Relaxed surfaces of NTi2Al2 (P-3m1)

Miller indices refer to the conventional cell with roughly a = 3.0 Å, c = 9.1 Å. A slab's termination, or an adsorbate's site, needn't be the most stable one. Unless it was free, the lattice is the bulk crystal's, which may come from another functional.

A (0001) slab (2 Al, 1 N and 2 Ti atoms), relaxed in RPBE:
5
Lattice="2.9966 0 0 -1.4983 2.5951 0 0 0 21.5466" pbc="T T F"
Al 0 1.73 7.335
Ti 1.498 0.865 9.589
N 0 0 10.773
Ti 0 1.73 11.958
Al 1.498 0.865 14.212

A (0001) slab with H added as an adsorbate (14 Al, 1 H, 7 N and 14 Ti atoms), relaxed in RPBE with the first 21 atoms held:
36
Lattice="-1.4983 7.7854 0 -7.4915 2.5951 0 0 0 21.5466" pbc="T T F"
Al -2.997 1.73 6.085
Al -7.491 4.325 6.085
Al -4.495 4.325 6.085
Al -1.498 4.325 6.085
Al -5.993 6.92 6.085
Al -2.997 6.92 6.085
Al -7.491 9.515 6.085
Ti -1.498 0.865 8.339
Ti -5.993 3.46 8.339
Ti -2.997 3.46 8.339
Ti -7.491 6.055 8.339
Ti -4.495 6.055 8.339
Ti -1.498 6.055 8.339
Ti -5.993 8.65 8.339
N 0 0 9.523
N -4.495 2.595 9.523
N -1.498 2.595 9.523
N -5.993 5.19 9.523
N -2.997 5.19 9.523
N -7.491 7.785 9.523
N -4.495 7.785 9.523
Ti -3.008 1.731 10.694
Ti -7.49 4.324 10.734
Ti -4.497 4.325 10.734
Ti -1.498 4.325 10.667
Ti -5.989 6.91 10.694
Ti -2.99 6.929 10.694
Ti -7.491 9.517 10.734
Al -1.561 0.93 12.936
Al -2.946 3.5 12.922
Al -1.489 5.991 12.922
Al -7.551 6.08 12.922
Al -4.407 6.077 12.936
Al -6.018 8.563 12.936
Al -5.993 3.46 13.042
H -5.993 3.46 14.652

A (0001) slab with H added as an adsorbate (14 Al, 1 H, 7 N and 14 Ti atoms), relaxed in RPBE with the first 21 atoms held:
36
Lattice="-1.4983 7.7854 0 -7.4915 2.5951 0 0 0 21.5466" pbc="T T F"
Al -2.997 1.73 6.085
Al -7.491 4.325 6.085
Al -4.495 4.325 6.085
Al -1.498 4.325 6.085
Al -5.993 6.92 6.085
Al -2.997 6.92 6.085
Al -7.491 9.515 6.085
Ti -1.498 0.865 8.339
Ti -5.993 3.46 8.339
Ti -2.997 3.46 8.339
Ti -7.491 6.055 8.339
Ti -4.495 6.055 8.339
Ti -1.498 6.055 8.339
Ti -5.993 8.65 8.339
N 0 0 9.523
N -4.495 2.595 9.523
N -1.498 2.595 9.523
N -5.993 5.19 9.523
N -2.997 5.19 9.523
N -7.491 7.785 9.523
N -4.495 7.785 9.523
Ti -3 1.727 10.706
Ti -7.492 4.333 10.716
Ti -4.488 4.321 10.713
Ti -1.502 4.32 10.667
Ti -5.987 6.93 10.683
Ti -2.993 6.922 10.735
Ti -7.501 9.516 10.734
Al -1.522 5.932 12.921
Al -7.484 6.09 12.901
Al -1.387 0.848 12.993
Al -6.097 3.439 12.992
Al -2.97 3.432 12.955
Al -4.514 6.033 12.965
Al -5.996 8.633 12.956
H -7.493 3.059 14.161

A (0001) slab with N added as an adsorbate (14 Al, 8 N and 14 Ti atoms), relaxed in RPBE with the first 21 atoms held:
36
Lattice="-1.4983 7.7854 0 -7.4915 2.5951 0 0 0 21.5466" pbc="T T F"
Al -2.997 1.73 6.085
Al -7.491 4.325 6.085
Al -4.495 4.325 6.085
Al -1.498 4.325 6.085
Al -5.993 6.92 6.085
Al -2.997 6.92 6.085
Al -7.491 9.515 6.085
Ti -1.498 0.865 8.339
Ti -5.993 3.46 8.339
Ti -2.997 3.46 8.339
Ti -7.491 6.055 8.339
Ti -4.495 6.055 8.339
Ti -1.498 6.055 8.339
Ti -5.993 8.65 8.339
N 0 0 9.523
N -4.495 2.595 9.523
N -1.498 2.595 9.523
N -5.993 5.19 9.523
N -2.997 5.19 9.523
N -7.491 7.785 9.523
N -4.495 7.785 9.523
Ti -2.998 1.727 10.709
Ti -7.491 4.325 10.743
Ti -4.503 4.335 10.695
Ti -1.503 4.313 10.696
Ti -5.994 6.924 10.709
Ti -2.984 6.921 10.696
Ti -7.488 9.515 10.709
Al -3.062 3.503 12.924
Al -1.503 5.979 12.925
Al -4.428 6.094 12.924
Al -1.555 0.844 12.956
Al -5.946 3.422 12.954
Al -7.481 6.116 12.957
Al -5.994 8.65 12.994
N -7.49 4.325 13.49
